Relaxed structures: Fm-3m KF(100) on Fm-3m MgS(100)

5 cells of KF(100) on 5 of MgS(100), with [03-1] along [01-3]; the film is strained by −1.8% and −1.8% in the plane and +0.9% along its normal. The learned potential PET-MAD placed the film on the substrate, for up to three pairs of terminations. DFT then relaxed up to 6 Å on each side of the interface, with the rest of the substrate held and the rest of the film rigid, and the same atoms of each slab alone.

The interface (35 F, 35 K, 35 Mg and 35 S atoms), relaxed in r2SCAN+rVV10:
140
Lattice="3.6629 7.3259 0 -7.3259 3.6629 0 0 0 48" pbc="T T F"
S -1.833 1.828 6.57
S -5.496 5.491 6.57
S -1.833 5.491 6.57
S 1.83 5.491 6.57
S -1.833 9.153 6.57
Mg -3.666 3.662 6.753
Mg -0.003 3.662 6.753
Mg -3.666 7.325 6.753
Mg -0.003 7.325 6.753
Mg 3.66 7.325 6.753
Mg -1.832 1.831 9.181
Mg -5.495 5.494 9.181
Mg -1.832 5.494 9.181
Mg 1.831 5.494 9.181
Mg -1.832 9.156 9.181
S -3.664 3.66 9.261
S -0.001 3.66 9.261
S -3.664 7.323 9.261
S -0.001 7.323 9.261
S -3.664 10.986 9.261
Mg 0 0 11.825
S -1.832 1.831 11.825
Mg -3.663 3.663 11.825
Mg 0 3.663 11.825
S -5.494 5.494 11.825
S -1.832 5.494 11.825
S 1.831 5.494 11.825
Mg -3.663 7.326 11.825
Mg 0 7.326 11.825
S -1.832 9.157 11.825
S 0 0 14.415
Mg -1.832 1.831 14.415
S -3.663 3.663 14.415
S 0 3.663 14.415
Mg -5.494 5.494 14.415
Mg -1.832 5.494 14.415
Mg 1.831 5.494 14.415
S -3.663 7.326 14.415
S 0 7.326 14.415
Mg -1.832 9.157 14.415
Mg 0 0 17.005
S -1.832 1.831 17.005
Mg -3.663 3.663 17.005
Mg 0 3.663 17.005
S -5.494 5.494 17.005
S -1.832 5.494 17.005
S 1.831 5.494 17.005
Mg -3.663 7.326 17.005
Mg 0 7.326 17.005
S -1.832 9.157 17.005
S 0.001 3.644 19.527
S -3.663 7.349 19.527
S 0.001 0.001 19.565
Mg -5.466 5.465 19.618
Mg -1.83 5.497 19.619
Mg 1.805 5.527 19.619
Mg -1.892 1.826 19.689
S -3.66 3.667 19.652
S 0 7.325 19.651
Mg -1.769 9.166 19.69
Mg 0.004 3.652 21.936
Mg -3.667 7.342 21.935
Mg 0.001 0.003 22.005
S -5.52 5.546 22.249
S -1.829 5.499 22.184
S 1.857 5.45 22.253
S -1.79 1.824 22.362
S -1.873 9.171 22.361
Mg -3.632 3.757 22.514
Mg -0.028 7.245 22.514
F -3.479 4.119 24.465
F -0.181 6.899 24.469
K -0.721 3.992 25.185
K -2.93 7.077 25.184
K -5.904 4.789 25.372
K 2.258 6.271 25.369
K -3.655 1.85 25.467
F 1.839 3.698 25.601
F -1.095 1.521 25.728
F -2.553 9.542 25.726
F -0.764 4.141 27.985
F -2.881 6.915 27.977
F -3.655 1.863 28.148
K 1.84 3.696 28.11
F -5.8 4.785 28.146
F 2.154 6.272 28.144
K -1.041 1.519 28.19
K -3.301 4.398 28.16
K -0.345 6.655 28.164
K -2.604 9.538 28.189
F -1.089 1.498 30.797
K -3.653 1.865 30.797
F 1.841 3.696 30.797
K -0.723 4.062 30.797
F -3.287 4.429 30.797
K -5.851 4.795 30.797
K 2.208 6.26 30.797
F -0.357 6.627 30.797
K -2.921 6.993 30.797
F -2.554 9.557 30.797
K -1.089 1.498 33.458
F -3.653 1.865 33.458
K 1.841 3.696 33.458
F -0.723 4.062 33.458
K -3.287 4.429 33.458
F -5.851 4.795 33.458
F 2.208 6.26 33.458
K -0.357 6.627 33.458
F -2.921 6.993 33.458
K -2.554 9.557 33.458
F -1.089 1.498 36.119
K -3.653 1.865 36.119
F 1.841 3.696 36.119
K -0.723 4.062 36.119
F -3.287 4.429 36.119
K -5.851 4.795 36.119
K 2.208 6.26 36.119
F -0.357 6.627 36.119
K -2.921 6.993 36.119
F -2.554 9.557 36.119
K -1.081 1.506 38.782
F -3.649 1.871 38.791
K 1.85 3.703 38.782
F -0.719 4.068 38.791
K -3.278 4.436 38.782
F -5.847 4.801 38.791
F 2.212 6.266 38.791
K -0.348 6.634 38.782
F -2.917 6.999 38.791
K -2.546 9.564 38.782
F -1.091 1.498 41.424
K -3.654 1.865 41.447
F 1.839 3.696 41.424
K -0.723 4.063 41.447
F -3.289 4.428 41.424
K -5.852 4.795 41.447
K 2.207 6.26 41.447
F -0.358 6.626 41.424
K -2.921 6.993 41.447
F -2.556 9.556 41.424

The strained slab of Fm-3m KF(100) alone (35 F and 35 K atoms), relaxed in r2SCAN+rVV10:
70
Lattice="3.6629 7.3259 0 -7.3259 3.6629 0 0 0 30.24" pbc="T T F"
F -1.085 1.5 7.148
K -3.649 1.867 7.131
F 1.845 3.698 7.148
K -0.719 4.064 7.131
F -3.283 4.43 7.148
K -5.847 4.797 7.131
K 2.212 6.262 7.131
F -0.353 6.628 7.148
K -2.917 6.995 7.131
F -2.551 9.558 7.148
K -1.085 1.5 9.798
F -3.65 1.867 9.792
K 1.846 3.698 9.798
F -0.719 4.064 9.792
K -3.283 4.431 9.798
F -5.848 4.797 9.792
F 2.211 6.262 9.792
K -0.352 6.628 9.798
F -2.917 6.995 9.792
K -2.55 9.559 9.798
F -1.085 1.5 12.458
K -3.649 1.866 12.458
F 1.846 3.698 12.458
K -0.718 4.064 12.458
F -3.282 4.43 12.458
K -5.846 4.797 12.458
K 2.212 6.262 12.458
F -0.352 6.628 12.458
K -2.916 6.994 12.458
F -2.55 9.558 12.458
K -1.085 1.5 15.119
F -3.649 1.866 15.119
K 1.846 3.698 15.119
F -0.718 4.064 15.119
K -3.282 4.43 15.119
F -5.846 4.797 15.119
F 2.212 6.262 15.119
K -0.352 6.628 15.119
F -2.916 6.994 15.119
K -2.55 9.558 15.119
F -1.085 1.5 17.781
K -3.649 1.866 17.781
F 1.846 3.698 17.781
K -0.718 4.064 17.781
F -3.282 4.43 17.781
K -5.846 4.797 17.781
K 2.212 6.262 17.781
F -0.352 6.628 17.781
K -2.916 6.994 17.781
F -2.55 9.558 17.781
K -1.076 1.507 20.444
K -3.274 4.438 20.444
K -0.343 6.635 20.444
K -5.471 7.368 20.444
K -2.541 9.566 20.444
F -3.644 1.872 20.453
F -0.714 4.07 20.453
F -5.842 4.802 20.453
F 2.216 6.267 20.453
F -2.912 7 20.453
F -1.086 1.499 23.086
K -3.649 1.866 23.109
F 1.844 3.697 23.086
K -0.719 4.064 23.109
F -3.284 4.43 23.086
K -5.847 4.797 23.109
K 2.212 6.262 23.109
F -0.354 6.628 23.086
K -2.917 6.995 23.109
F -2.551 9.558 23.086
